Relaxed structures from a DFT study of Cl substituting for Cu at the (101)[010] symmetric tilt grain boundary in θ-CuAl2

They can include metastable forms and reference structures, such as a clean host or a free molecule. Learned potentials proposed many of the starting structures, and made any amorphous part.

A bicrystal and its third vector (Al112ClCu55), relaxed in r2SCAN:
168
Lattice="9.0021 -3.8423 0.0002 6.0014 7.6847 0.0005 0.0011 0.001 26.6982" pbc="T T T"
Cu 6.038 -1.496 0.002
Al 4.079 0.092 0.002
Al 10.076 0.092 0.003
Al 0.989 0.979 0.002
Al 6.996 0.968 0.003
Cu 3.038 2.347 0.002
Cu 9.037 2.348 0.003
Al 7.077 3.934 0.003
Al 13.081 3.935 0.003
Al 3.996 4.808 0.003
Al 9.991 4.816 0.003
Cu 6.037 6.188 0.003
Al 8.061 -1.398 1.57
Al 5.059 2.446 1.567
Al 11.063 2.443 1.563
Al 8.062 6.289 1.563
Cu 8.968 -3.791 1.955
Cu 11.964 0.047 1.956
Cu 5.963 0.051 1.956
Cu 8.968 3.891 1.958
Al 2.089 1.584 2.367
Al 8.092 1.583 2.366
Al 5.089 5.431 2.364
Al 11.096 5.428 2.366
Al 3.965 0.082 3.503
Al 9.963 0.079 3.5
Al 6.966 3.923 3.492
Al 12.969 3.924 3.497
Cu 9.004 -2.256 3.816
Cu 5.997 1.586 3.811
Cu 11.996 1.588 3.804
Cu 8.998 5.432 3.808
Al 6.962 -0.763 4.166
Al 3.953 3.082 4.168
Al 9.953 3.078 4.17
Al 6.96 6.926 4.171
Al 2.041 1.588 5.379
Al 8.039 1.587 5.361
Al 5.033 5.429 5.361
Al 11.039 5.432 5.36
Cu 3.004 -0.756 5.697
Cu 9.005 -0.76 5.702
Cu 5.999 3.088 5.687
Cu 11.999 3.085 5.686
Al 8.048 -3.107 6.033
Al 5.038 0.749 6.036
Al 11.05 0.747 6.034
Al 8.044 4.59 6.032
Al 6.97 -0.748 7.224
Al 3.961 3.094 7.237
Al 9.975 3.1 7.23
Al 6.974 6.934 7.237
Cu 3.007 0.758 7.583
Cu 9.014 0.765 7.557
Cu 6.007 4.596 7.561
Cu 12.009 4.597 7.557
Al 3.984 -1.579 7.907
Al 9.979 -1.585 7.922
Al 12.957 2.238 7.894
Al 6.976 2.26 7.888
Al 8.054 -3.107 9.043
Al 5.064 0.747 9.075
Al 11.05 0.772 9.12
Al 8.065 4.628 9.086
Cu 6.022 -1.57 9.448
Cu 9.009 2.283 9.442
Cu 3.025 2.27 9.492
Cu 5.993 6.097 9.45
Al 8.054 -0.039 9.738
Al 2.033 -0.091 9.801
Al 5.047 3.79 9.759
Al 11.052 3.788 9.767
Al 9.966 -1.55 10.874
Al 6.99 2.297 10.919
Al 3.973 -1.538 10.96
Al 12.937 2.278 10.953
Cu 9.055 3.844 11.339
Cu 14.96 3.801 11.339
Cu 6.045 -0.001 11.376
Cu 11.996 0.012 11.401
Al 7.351 -2.065 11.511
Al 4.32 1.762 11.549
Al 10.024 1.574 11.633
Al 6.939 5.202 11.611
Al 7.947 0.112 13.344
Al 10.714 3.685 13.347
Al 7.185 7.163 13.35
Al 5.414 -1.302 13.351
Al 10.524 -0.488 13.353
Cl 2.88 0.911 13.35
Cu 6.026 1.592 13.352
Cu 12.022 1.623 13.353
Al 7.919 3.087 13.352
Al 13.465 3.639 13.353
Al 4.94 3.871 13.353
Cu 9 5.413 13.352
Al 10.026 1.577 15.071
Al 6.941 5.205 15.093
Al 7.365 -2.055 15.188
Al 4.317 1.76 15.152
Cu 6.046 0 15.325
Cu 11.996 0.011 15.303
Cu 9.058 3.846 15.363
Cu 14.965 3.801 15.364
Al 3.973 -1.533 15.744
Al 9.972 -1.549 15.831
Al 6.991 2.299 15.784
Al 12.938 2.276 15.754
Al 2.036 -0.089 16.901
Al 5.049 3.79 16.945
Al 11.053 3.789 16.937
Al 8.056 -0.036 16.966
Cu 3.027 2.272 17.214
Cu 6.025 -1.57 17.252
Cu 9.01 2.285 17.261
Cu 5.995 6.099 17.253
Al 5.064 0.746 17.625
Al 11.05 0.774 17.584
Al 8.066 4.629 17.617
Al 8.056 -3.106 17.658
Al 3.986 -1.579 18.795
Al 9.981 -1.583 18.783
Al 12.958 2.24 18.81
Al 6.976 2.261 18.814
Cu 3.008 0.759 19.12
Cu 9.015 0.768 19.147
Cu 6.009 4.597 19.143
Cu 12.011 4.599 19.147
Al 6.971 -0.746 19.479
Al 3.962 3.096 19.468
Al 9.978 3.102 19.473
Al 6.976 6.936 19.466
Al 8.05 -3.106 20.67
Al 5.04 0.75 20.667
Al 11.052 0.749 20.67
Al 8.045 4.592 20.671
Cu 3.006 -0.755 21.005
Cu 9.007 -0.758 21.002
Cu 6 3.089 21.016
Cu 12.001 3.086 21.018
Al 2.043 1.59 21.324
Al 8.04 1.589 21.343
Al 5.034 5.431 21.343
Al 11.041 5.434 21.343
Al 6.964 -0.76 22.538
Al 3.955 3.084 22.535
Al 9.954 3.08 22.533
Al 6.961 6.928 22.533
Cu 9.006 -2.255 22.888
Cu 5.999 1.588 22.893
Cu 11.998 1.59 22.9
Cu 9 5.434 22.895
Al 3.967 0.083 23.2
Al 9.965 0.081 23.204
Al 6.968 3.924 23.212
Al 12.971 3.925 23.207
Al 2.091 1.586 24.335
Al 8.094 1.585 24.338
Al 5.091 5.433 24.34
Al 11.099 5.43 24.338
Cu 8.97 -3.789 24.749
Cu 11.966 0.049 24.748
Cu 5.965 0.052 24.748
Cu 8.97 3.893 24.746
Al 8.064 -1.396 25.134
Al 5.061 2.447 25.137
Al 11.065 2.446 25.141
Al 8.064 6.291 25.14

A bicrystal and its third vector (Al28ClCu13), relaxed in r2SCAN:
42
Lattice="3.0007 3.8423 -0.0049 -3.0007 3.8423 -0.0014 -0.0154 -0.022 27.0446" pbc="T T T"
Al 1.112 3.882 -0.005
Al -1.961 4.745 -0.001
Cu 0.073 6.136 0
Al -0.91 2.394 1.576
Cu 2.995 3.844 1.954
Al -0.884 5.379 2.368
Al 0.987 3.873 3.508
Cu 0.02 1.54 3.828
Al -2.029 3.03 4.183
Al -0.947 5.393 5.391
Cu 0.005 3.045 5.717
Al 2.043 4.548 6.047
Al -2.038 3.059 7.26
Cu 0.009 4.549 7.605
Al 0.969 2.205 7.927
Al 2.045 4.558 9.127
Cu 0.014 6.089 9.48
Al -0.958 3.794 9.821
Al 1.002 2.301 10.974
Cu 2.966 3.831 11.427
Al 1.342 5.672 11.566
Al 0.127 1.402 13.536
Al -0.666 6.574 13.509
Cl -0.121 4.328 13.613
Al 1.217 5.523 15.453
Cu 2.952 3.781 15.624
Al 0.96 2.252 16.09
Al -0.989 3.73 17.216
Cu -0.016 6.038 17.565
Al 2.016 4.51 17.912
Al 0.942 2.163 19.113
Cu -0.019 4.505 19.441
Al -2.064 3.014 19.779
Al 2.015 4.504 20.995
Cu -0.022 3 21.324
Al -0.973 5.349 21.651
Al -2.059 2.983 22.858
Cu -0.009 1.496 23.212
Al 0.959 3.828 23.536
Al -0.913 5.333 24.675
Cu 2.966 3.799 25.077
Al -0.94 2.348 25.466
